Relaxed structures from a DFT study of SiCl2N(CH3)2 adsorbed on Si-terminated ZrSi2(021) (axes c < a < b)

They can include metastable forms and reference structures, such as a clean host or a free molecule. Learned potentials proposed many of the starting structures, and made any amorphous part.

A slab (C2Cl2H6NSi37Zr18), relaxed in rev-vdW-DF2 with the first 30 atoms held:
66
Lattice="9.9472 0 0 -3.7619 9.2084 0 0 0 25" pbc="T T F"
Si 2.498 0.55 6
Si 4.559 3.619 6
Si 6.621 6.689 6
Si 7.399 1.712 6.352
Si -0.487 4.781 6.352
Si 1.575 7.851 6.352
Zr 9.669 0.187 7.045
Zr 1.783 3.256 7.045
Zr 3.845 6.326 7.045
Zr 4.782 1.242 7.301
Zr 6.844 4.311 7.301
Zr -1.041 7.381 7.301
Si -0.833 2.787 7.994
Si 1.229 5.856 7.994
Si 3.291 8.926 7.994
Si 2.007 0.879 8.345
Si 4.068 3.949 8.345
Si 6.13 7.018 8.345
Si 5.917 2.707 9.291
Si -1.969 5.777 9.291
Si 0.093 8.846 9.291
Si 8.756 0.8 9.642
Si 0.871 3.869 9.642
Si 2.932 6.939 9.642
Zr 3.141 2.345 10.335
Zr 5.202 5.414 10.335
Zr -2.683 8.484 10.335
Zr 6.14 0.33 10.591
Zr 8.202 3.4 10.591
Zr 0.316 6.469 10.591
Si 0.506 1.888 11.311
Si 2.576 4.963 11.268
Si 4.631 8.02 11.274
Si -0.403 9.174 11.635
Si 5.416 3.06 11.652
Si -2.481 6.112 11.659
Si 7.252 1.825 12.581
Si -0.647 4.874 12.584
Si 1.413 7.957 12.588
Si 2.275 2.967 13.013
Si 4.33 6.001 12.99
Si -3.583 9.047 13.042
Zr 4.593 1.385 13.586
Zr 6.629 4.457 13.649
Zr -1.248 7.503 13.614
Zr -0.406 2.492 13.925
Zr 1.677 5.56 13.859
Zr 3.729 8.622 13.862
Si 1.952 0.958 14.36
Si 3.909 4.092 14.526
Si 5.919 7.103 14.552
Si 6.98 1.944 14.905
Si -0.852 5.058 14.915
Si 1.19 8.107 14.924
Si 1.74 1.298 16.652
Cl -0.205 2.125 16.864
H 4.895 2.474 17.421
H 3.279 4.36 17.533
H 4.286 0.805 17.579
N 2.785 2.304 17.552
H 1.536 4.011 17.641
Cl -2.044 8.623 17.558
C 4.125 1.843 17.903
C 2.528 3.677 17.968
H 4.271 1.889 18.997
H 2.578 3.755 19.069

A slab (C2Cl2H6NSi37Zr18), relaxed in rev-vdW-DF2 with the first 30 atoms held:
66
Lattice="9.9472 0 0 -3.7619 9.2084 0 0 0 25" pbc="T T F"
Si 2.498 0.55 6
Si 4.559 3.619 6
Si 6.621 6.689 6
Si 7.399 1.712 6.352
Si -0.487 4.781 6.352
Si 1.575 7.851 6.352
Zr 9.669 0.187 7.045
Zr 1.783 3.256 7.045
Zr 3.845 6.326 7.045
Zr 4.782 1.242 7.301
Zr 6.844 4.311 7.301
Zr -1.041 7.381 7.301
Si -0.833 2.787 7.994
Si 1.229 5.856 7.994
Si 3.291 8.926 7.994
Si 2.007 0.879 8.345
Si 4.068 3.949 8.345
Si 6.13 7.018 8.345
Si 5.917 2.707 9.291
Si -1.969 5.777 9.291
Si 0.093 8.846 9.291
Si 8.756 0.8 9.642
Si 0.871 3.869 9.642
Si 2.932 6.939 9.642
Zr 3.141 2.345 10.335
Zr 5.202 5.414 10.335
Zr -2.683 8.484 10.335
Zr 6.14 0.33 10.591
Zr 8.202 3.4 10.591
Zr 0.316 6.469 10.591
Si 0.507 1.881 11.273
Si 2.567 4.958 11.31
Si 4.638 8.032 11.268
Si 5.421 3.035 11.635
Si -2.469 6.129 11.652
Si -0.419 9.181 11.658
Si 7.237 1.818 12.588
Si -0.633 4.894 12.58
Si 1.415 7.943 12.585
Si 2.241 2.907 13.041
Si 4.336 6.036 13.014
Si -3.555 9.07 12.99
Zr 4.576 1.363 13.614
Zr 6.654 4.454 13.587
Zr -1.256 7.527 13.649
Zr -0.394 2.483 13.862
Zr 1.655 5.561 13.925
Zr 3.739 8.629 13.859
Si 4.014 4.027 14.36
Si 5.972 7.161 14.526
Si 1.796 0.965 14.552
Si 7.015 1.967 14.924
Si -0.906 5.014 14.904
Si 1.211 8.126 14.916
Si 3.799 4.369 16.65
Cl 1.852 5.189 16.863
H 6.945 5.592 17.407
H 6.361 3.912 17.532
N 4.839 5.389 17.541
H 5.312 7.449 17.534
Cl 3.791 2.487 17.562
H 3.572 7.082 17.643
C 6.187 4.94 17.879
C 4.568 6.756 17.967
H 6.337 4.965 18.973
H 4.62 6.829 19.069

A slab (C2Cl2H6NSi37Zr18), relaxed in rev-vdW-DF2 with the first 30 atoms held:
66
Lattice="9.9472 0 0 -3.7619 9.2084 0 0 0 25" pbc="T T F"
Si 2.498 0.55 6
Si 4.559 3.619 6
Si 6.621 6.689 6
Si 7.399 1.712 6.352
Si -0.487 4.781 6.352
Si 1.575 7.851 6.352
Zr 9.669 0.187 7.045
Zr 1.783 3.256 7.045
Zr 3.845 6.326 7.045
Zr 4.782 1.242 7.301
Zr 6.844 4.311 7.301
Zr -1.041 7.381 7.301
Si -0.833 2.787 7.994
Si 1.229 5.856 7.994
Si 3.291 8.926 7.994
Si 2.007 0.879 8.345
Si 4.068 3.949 8.345
Si 6.13 7.018 8.345
Si 5.917 2.707 9.291
Si -1.969 5.777 9.291
Si 0.093 8.846 9.291
Si 8.756 0.8 9.642
Si 0.871 3.869 9.642
Si 2.932 6.939 9.642
Zr 3.141 2.345 10.335
Zr 5.202 5.414 10.335
Zr -2.683 8.484 10.335
Zr 6.14 0.33 10.591
Zr 8.202 3.4 10.591
Zr 0.316 6.469 10.591
Si 0.503 1.891 11.31
Si 2.575 4.96 11.266
Si 4.628 8.017 11.267
Si -0.397 9.179 11.637
Si 5.417 3.053 11.658
Si -2.482 6.108 11.654
Si 7.264 1.824 12.58
Si -0.646 4.869 12.575
Si 1.415 7.96 12.589
Si 2.283 2.968 13.031
Si 4.319 5.999 12.976
Si -3.589 9.047 13.024
Zr 4.601 1.385 13.615
Zr 6.626 4.456 13.648
Zr -1.244 7.5 13.6
Zr -0.389 2.504 13.945
Zr 1.674 5.563 13.853
Zr 3.732 8.619 13.861
Si 1.928 0.92 14.331
Si 3.914 4.116 14.544
Si 5.916 7.093 14.527
Si 7.014 1.946 14.908
Si -0.865 5.068 14.896
Si 1.191 8.104 14.928
Si 1.525 1.192 16.591
N 0.253 2.369 16.948
H 1.564 4.054 16.904
H 8.647 0.963 17.342
Cl 3.306 1.783 17.524
C 0.725 3.657 17.495
H -0.096 4.39 17.454
Cl -2.728 8.591 17.501
H 8.232 2.672 17.633
C 9.029 1.916 17.725
H 1.05 3.547 18.545
H -0.668 1.798 18.795

A slab (C2Cl2H6NSi37Zr18), relaxed in rev-vdW-DF2 with the first 30 atoms held:
66
Lattice="9.9472 0 0 -3.7619 9.2084 0 0 0 25" pbc="T T F"
Si 2.498 0.55 6
Si 4.559 3.619 6
Si 6.621 6.689 6
Si 7.399 1.712 6.352
Si -0.487 4.781 6.352
Si 1.575 7.851 6.352
Zr 9.669 0.187 7.045
Zr 1.783 3.256 7.045
Zr 3.845 6.326 7.045
Zr 4.782 1.242 7.301
Zr 6.844 4.311 7.301
Zr -1.041 7.381 7.301
Si -0.833 2.787 7.994
Si 1.229 5.856 7.994
Si 3.291 8.926 7.994
Si 2.007 0.879 8.345
Si 4.068 3.949 8.345
Si 6.13 7.018 8.345
Si 5.917 2.707 9.291
Si -1.969 5.777 9.291
Si 0.093 8.846 9.291
Si 8.756 0.8 9.642
Si 0.871 3.869 9.642
Si 2.932 6.939 9.642
Zr 3.141 2.345 10.335
Zr 5.202 5.414 10.335
Zr -2.683 8.484 10.335
Zr 6.14 0.33 10.591
Zr 8.202 3.4 10.591
Zr 0.316 6.469 10.591
Si 0.51 1.889 11.284
Si 2.566 4.952 11.278
Si 4.636 8.033 11.274
Si 5.418 3.025 11.636
Si -2.448 6.114 11.637
Si -0.411 9.189 11.656
Si 7.236 1.806 12.577
Si -0.629 4.891 12.58
Si 1.422 7.951 12.563
Si 2.196 2.894 13.007
Si 4.294 6.009 12.968
Si -3.548 9.127 13.041
Zr 4.547 1.381 13.645
Zr 6.671 4.425 13.568
Zr -1.248 7.542 13.636
Zr 1.672 5.571 13.832
Zr 3.71 8.633 13.793
Zr -0.408 2.496 13.866
Si 4.021 4.068 14.415
Si 6.028 7.004 14.369
Si 1.819 1.006 14.577
Si 7.002 1.966 14.912
Si -0.85 5.033 14.918
Si 1.191 8.104 14.888
H 3.638 7.992 16.105
N 5.461 6.868 16.293
H 5.174 8.973 16.325
Si 4.518 5.187 16.394
C 4.625 8.061 16.611
H 7.357 6.117 16.944
H -2.773 7.896 16.993
C 6.667 6.935 17.178
Cl 2.829 5.683 17.551
Cl 5.644 4.043 17.73
H 4.388 8.106 17.686
H 6.359 6.872 18.232

A slab (C2Cl2H6NSi37Zr18), relaxed in rev-vdW-DF2 with the first 30 atoms held:
66
Lattice="9.9472 0 0 -3.7619 9.2084 0 0 0 25" pbc="T T F"
Si 2.498 0.55 6
Si 4.559 3.619 6
Si 6.621 6.689 6
Si 7.399 1.712 6.352
Si -0.487 4.781 6.352
Si 1.575 7.851 6.352
Zr 9.669 0.187 7.045
Zr 1.783 3.256 7.045
Zr 3.845 6.326 7.045
Zr 4.782 1.242 7.301
Zr 6.844 4.311 7.301
Zr -1.041 7.381 7.301
Si -0.833 2.787 7.994
Si 1.229 5.856 7.994
Si 3.291 8.926 7.994
Si 2.007 0.879 8.345
Si 4.068 3.949 8.345
Si 6.13 7.018 8.345
Si 5.917 2.707 9.291
Si -1.969 5.777 9.291
Si 0.093 8.846 9.291
Si 8.756 0.8 9.642
Si 0.871 3.869 9.642
Si 2.932 6.939 9.642
Zr 3.141 2.345 10.335
Zr 5.202 5.414 10.335
Zr -2.683 8.484 10.335
Zr 6.14 0.33 10.591
Zr 8.202 3.4 10.591
Zr 0.316 6.469 10.591
Si 0.522 1.878 11.27
Si 2.567 4.95 11.27
Si 4.628 8.024 11.293
Si 5.408 3.041 11.649
Si -2.483 6.118 11.648
Si -0.391 9.182 11.649
Si 7.231 1.808 12.597
Si -0.65 4.903 12.573
Si 1.438 7.965 12.598
Si 4.292 5.991 12.964
Si -3.589 9.071 13.011
Si 2.284 2.964 13.076
Zr 4.591 1.385 13.649
Zr 6.625 4.462 13.607
Zr -1.242 7.501 13.615
Zr -0.404 2.508 13.798
Zr 1.669 5.564 13.852
Zr 3.769 8.634 13.947
Si 6.005 7.037 14.357
Si 1.87 0.919 14.509
Si 3.918 4.123 14.541
Si 6.98 2.043 14.926
Si -0.854 5.015 14.914
Si 1.206 8.096 14.935
Si -0.252 1.548 16.298
N 1.552 0.92 16.488
H 2.16 2.965 16.64
H -2.469 8.025 16.716
Cl 4.82 8.909 16.704
H 3.462 1.761 16.892
C 2.401 1.989 17.089
H -0.847 8.647 17.154
C -1.928 8.853 17.193
Cl -0.589 2.518 18.143
H 2.225 2.034 18.173
H -2.248 8.939 18.243
